Relaxed structures: C2/m Al2O3(100) on Pmc21 AlInN2(100) [wurtzite (11-20)]

2 cells of Al2O3(100) on 1 of AlInN2(100), with [001] along [001]; the film is strained by −0.8% and −4.3% in the plane and +2.9% along its normal. The learned potential PET-MAD placed the film on the substrate, for up to three pairs of terminations. DFT then relaxed up to 6 Å on each side of the interface, with the rest of the substrate held and the rest of the film rigid, and the same atoms of each slab alone.

The interface (44 Al, 12 In, 24 N and 48 O atoms), relaxed in r2SCAN+rVV10:
128
Lattice="5.3682 0 0 0 5.7621 0 0 0 56" pbc="T T F"
N 4.811 1.071 7.237
N 2.125 4.695 7.24
In 2.756 0.914 7.279
In 0.07 4.851 7.277
Al 5.357 1.951 8.799
N 1.869 2.113 8.783
N 4.555 3.653 8.782
Al 2.674 3.813 8.799
In 2.675 1.01 10.462
N 4.859 1.095 10.465
N 2.175 4.669 10.467
In 5.359 4.753 10.463
Al 0.011 1.957 12.098
N 1.888 2.109 12.098
N 4.572 3.653 12.098
Al 2.695 3.805 12.098
In 2.688 1.014 13.742
N 4.87 1.093 13.742
In 0.004 4.748 13.742
N 2.185 4.669 13.742
Al 0.011 1.957 15.386
N 1.888 2.109 15.386
N 4.572 3.653 15.386
Al 2.695 3.805 15.386
In 2.688 1.014 17.03
N 4.87 1.093 17.03
In 0.004 4.748 17.03
N 2.185 4.669 17.03
Al 0.011 1.957 18.674
N 1.888 2.109 18.674
N 4.572 3.653 18.674
Al 2.695 3.805 18.674
In 2.688 1.014 20.318
N 4.87 1.093 20.318
In 0.004 4.748 20.318
N 2.185 4.669 20.318
Al 0.011 1.949 21.928
N 4.577 3.643 21.933
N 1.897 2.108 22.004
Al 2.707 3.814 21.958
N 4.839 0.997 23.52
In 0.01 4.702 23.623
N 2.173 4.734 23.606
In 2.673 1.052 23.714
Al 0.006 2.001 24.96
N 4.495 3.512 25.052
Al 2.765 3.729 25.085
N 1.752 2.234 25.281
O 0.216 0.975 27.129
O 2.767 4.01 27.086
Al 1.564 2.399 27.238
O 2.705 0.932 27.348
O 0.414 3.906 27.381
Al 1.494 5.349 27.535
Al 4.227 3.904 28.131
Al 4.189 0.999 28.225
O 1.56 2.435 29.211
O 4.172 2.475 29.167
O 4.192 5.309 29.204
O 1.548 5.337 29.322
Al 1.515 3.857 30.231
Al 1.533 1.036 30.256
O 0.043 1.02 31.118
Al 4.27 2.457 31.095
O 0.051 3.879 31.139
Al 4.283 5.323 31.099
O 2.964 1.015 31.272
O 2.951 3.881 31.265
O 4.091 2.452 33.048
O 4.091 5.333 33.048
Al 2.767 1.004 33.217
O 1.625 2.444 33.205
Al 2.767 3.885 33.217
O 1.625 5.325 33.205
Al 0.148 2.439 34.098
Al 0.148 5.32 34.098
O 0.115 0.999 35.092
O 2.907 1.012 35.098
O 0.115 3.88 35.092
O 2.907 3.893 35.098
Al 2.875 2.453 36.093
Al 2.875 5.335 36.093
Al 0.256 1.006 36.974
O 1.397 2.447 36.983
Al 0.256 3.888 36.974
O 1.397 5.329 36.983
O 4.3 2.443 37.142
O 4.3 5.324 37.142
O 0.087 1.011 38.915
O 0.087 3.892 38.915
O 2.988 1.003 39.071
Al 4.131 2.445 39.083
O 2.988 3.884 39.071
Al 4.131 5.326 39.083
Al 1.512 0.998 39.964
Al 1.512 3.879 39.964
O 1.479 2.439 40.958
O 4.271 2.453 40.965
O 1.479 5.32 40.958
O 4.271 5.334 40.965
Al 4.239 1.013 41.959
Al 4.239 3.894 41.959
O 2.761 1.007 42.849
Al 1.62 2.447 42.84
O 2.761 3.888 42.849
Al 1.62 5.328 42.84
O 0.296 1.003 43.008
O 0.296 3.884 43.008
O 1.431 2.445 44.775
O 1.431 5.326 44.775
O 4.346 2.443 44.905
O 4.346 5.324 44.905
Al 0.114 1.003 44.966
Al 0.114 3.884 44.966
Al 2.869 2.443 45.783
Al 2.869 5.324 45.783
O 2.839 1.003 46.762
O 2.839 3.884 46.762
O 0.206 1.001 46.873
O 0.206 3.882 46.873
Al 0.189 2.442 47.902
Al 0.189 5.323 47.902
Al 2.862 1.003 48.59
Al 2.862 3.884 48.59
O 1.675 2.443 48.84
O 4.058 2.442 48.816
O 1.675 5.324 48.84
O 4.058 5.324 48.816

The strained slab of C2/m Al2O3(100) alone (32 Al and 48 O atoms), relaxed in r2SCAN+rVV10:
80
Lattice="5.3682 0 0 0 5.7621 0 0 0 35.84" pbc="T T F"
O 0.31 1.043 7.127
O 2.699 1.042 7.103
O 0.31 3.924 7.127
O 2.699 3.924 7.103
Al 1.508 2.483 7.348
Al 1.507 5.364 7.348
Al 4.182 1.042 8.04
Al 4.182 3.924 8.04
O 4.163 2.483 9.066
O 4.162 5.364 9.066
O 1.528 2.483 9.177
O 1.529 5.364 9.177
Al 1.501 1.043 10.153
Al 1.501 3.924 10.153
O 0.022 1.043 11.026
Al 4.254 2.483 10.978
O 0.022 3.924 11.027
Al 4.254 5.364 10.978
O 2.938 1.042 11.163
O 2.938 3.923 11.163
O 4.074 2.485 12.94
O 4.074 5.366 12.94
Al 2.75 1.038 13.108
O 1.607 2.477 13.096
Al 2.75 3.919 13.108
O 1.607 5.359 13.096
Al 0.131 2.473 13.989
Al 0.131 5.354 13.989
O 0.097 1.033 14.983
O 2.889 1.046 14.989
O 0.097 3.914 14.983
O 2.889 3.927 14.989
Al 2.858 2.487 15.984
Al 2.858 5.368 15.984
Al 0.238 1.04 16.865
O 1.38 2.481 16.874
Al 0.238 3.921 16.865
O 1.38 5.362 16.874
O 4.283 2.477 17.033
O 4.283 5.358 17.033
O 0.069 1.045 18.806
O 0.069 3.926 18.806
O 2.971 1.037 18.962
Al 4.114 2.478 18.974
O 2.971 3.918 18.962
Al 4.114 5.359 18.974
Al 1.495 1.032 19.855
Al 1.495 3.913 19.855
O 1.461 2.473 20.85
O 1.461 5.354 20.85
O 4.253 2.487 20.856
O 4.253 5.368 20.856
Al 4.222 1.047 21.85
Al 4.222 3.928 21.85
O 2.744 1.041 22.74
Al 1.602 2.481 22.732
O 2.744 3.922 22.74
Al 1.602 5.362 22.732
O 0.279 1.036 22.899
O 0.279 3.918 22.899
O 1.414 2.478 24.667
O 1.414 5.359 24.667
O 4.328 2.477 24.796
O 4.328 5.358 24.796
Al 0.097 1.037 24.857
Al 0.097 3.918 24.857
Al 2.852 2.477 25.675
Al 2.852 5.358 25.675
O 2.822 1.037 26.653
O 2.822 3.918 26.653
O 0.189 1.035 26.764
O 0.189 3.916 26.764
Al 0.172 2.476 27.794
Al 0.172 5.357 27.794
Al 2.845 1.037 28.482
Al 2.845 3.918 28.482
O 1.657 2.477 28.732
O 4.04 2.476 28.707
O 1.657 5.358 28.732
O 4.04 5.357 28.707

The interface (44 Al, 12 In, 24 N and 48 O atoms), relaxed in r2SCAN+rVV10:
128
Lattice="5.3682 0 0 0 5.7621 0 0 0 56" pbc="T T F"
N 1.823 2.096 7.016
N 4.508 3.668 7.014
Al 0.074 2.176 7.329
Al 2.759 3.588 7.33
In 2.658 0.976 8.6
In 5.342 4.79 8.601
N 4.833 1.093 8.722
N 2.15 4.671 8.723
N 1.902 2.084 10.311
N 4.587 3.679 10.31
Al 0.015 1.969 10.359
Al 2.7 3.794 10.358
In 2.688 1.014 11.971
N 4.87 1.093 11.971
In 0.004 4.748 11.971
N 2.185 4.669 11.971
Al 0.011 1.957 13.615
N 1.888 2.109 13.615
N 4.572 3.653 13.615
Al 2.695 3.805 13.615
In 2.688 1.014 15.259
N 4.87 1.093 15.259
In 0.004 4.748 15.259
N 2.185 4.669 15.259
Al 0.011 1.957 16.903
N 1.888 2.109 16.903
N 4.572 3.653 16.903
Al 2.695 3.805 16.903
In 2.688 1.014 18.547
N 4.87 1.093 18.547
In 0.004 4.748 18.547
N 2.185 4.669 18.547
Al 0.011 1.957 20.191
N 1.888 2.109 20.191
N 4.572 3.653 20.191
Al 2.695 3.805 20.191
In 2.687 0.991 21.818
N 4.86 1.057 21.752
N 2.173 4.637 21.881
In 5.348 4.723 21.863
Al 5.361 1.868 23.418
N 1.865 2.058 23.511
N 4.539 3.558 23.504
Al 2.667 3.745 23.556
N 4.809 0.879 24.827
In 2.787 0.827 24.967
In 0.025 4.689 25.061
N 2.119 4.583 25.208
Al 2.03 4.526 27.283
O 0.771 0.232 27.421
O 3.18 0.301 27.376
O 3.177 3.048 27.387
O 0.724 3.11 27.355
Al 1.922 1.695 27.707
Al 4.639 3.111 28.35
Al 4.655 0.244 28.352
O 4.619 4.558 29.344
O 4.636 1.677 29.365
O 2.002 4.545 29.365
O 1.984 1.676 29.479
Al 1.968 0.191 30.392
Al 1.97 3.149 30.407
O 0.495 0.223 31.291
Al 4.729 1.672 31.264
O 0.494 3.122 31.297
Al 4.717 4.554 31.258
O 3.4 0.226 31.429
O 3.403 3.116 31.434
O 4.535 1.675 33.212
O 4.535 4.556 33.212
Al 3.211 0.228 33.38
O 2.069 1.667 33.368
Al 3.211 3.109 33.38
O 2.069 4.548 33.368
Al 0.593 1.663 34.261
Al 0.593 4.544 34.261
O 0.559 0.223 35.255
O 3.351 0.236 35.261
O 0.559 3.104 35.255
O 3.351 3.117 35.261
Al 3.319 1.677 36.256
Al 3.319 4.558 36.256
Al 0.7 0.23 37.137
O 1.841 1.671 37.146
Al 0.7 3.111 37.137
O 1.841 4.552 37.146
O 4.744 1.667 37.305
O 4.744 4.548 37.305
O 0.531 0.235 39.078
O 0.531 3.116 39.078
O 3.433 0.227 39.234
Al 4.575 1.668 39.246
O 3.433 3.108 39.234
Al 4.575 4.549 39.246
Al 1.956 0.222 40.127
Al 1.956 3.103 40.127
O 1.923 1.663 41.121
O 4.715 1.676 41.128
O 1.923 4.544 41.121
O 4.715 4.558 41.128
Al 4.683 0.237 42.122
Al 4.683 3.118 42.122
O 3.205 0.231 43.012
Al 2.064 1.671 43.003
O 3.205 3.112 43.012
Al 2.064 4.552 43.003
O 0.74 0.227 43.171
O 0.74 3.107 43.171
O 1.876 1.668 44.939
O 1.876 4.549 44.939
Al 0.558 0.227 45.129
O 4.79 1.667 45.068
Al 0.558 3.108 45.129
O 4.79 4.548 45.068
Al 3.313 1.667 45.947
Al 3.313 4.548 45.947
O 3.283 0.227 46.925
O 3.283 3.108 46.925
O 0.65 0.225 47.036
O 0.65 3.106 47.036
Al 0.633 1.666 48.065
Al 0.633 4.547 48.065
Al 3.307 0.227 48.754
Al 3.307 3.108 48.754
O 2.119 1.667 49.003
O 4.502 1.666 48.979
O 2.119 4.548 49.003
O 4.502 4.547 48.979
